Relaxed structures from a DFT study of gaseous MoCl3; name: molybdenum trichloride

They can include metastable forms and fragments. An ion may have rearranged or come apart. Learned potentials proposed many of the starting structures.

The cation of MoCl3 (3 Cl and 1 Mo atoms, charge +1, triplet), relaxed in ωB97X-D3(BJ):
4
pbc="F F F"
Mo -0.082 0.045 0.028
Cl 1.094 -1.215 -1.287
Cl 0.067 2.152 -0.371
Cl -1.079 -0.983 1.63

The anion of MoCl3 (3 Cl and 1 Mo atoms, charge -1, quintet), relaxed in ωB97X-D3(BJ):
4
pbc="F F F"
Mo 0.153 0.057 -0.186
Cl -1.507 0.021 -1.919
Cl 2.451 0.454 0.388
Cl -1.097 -0.531 1.716
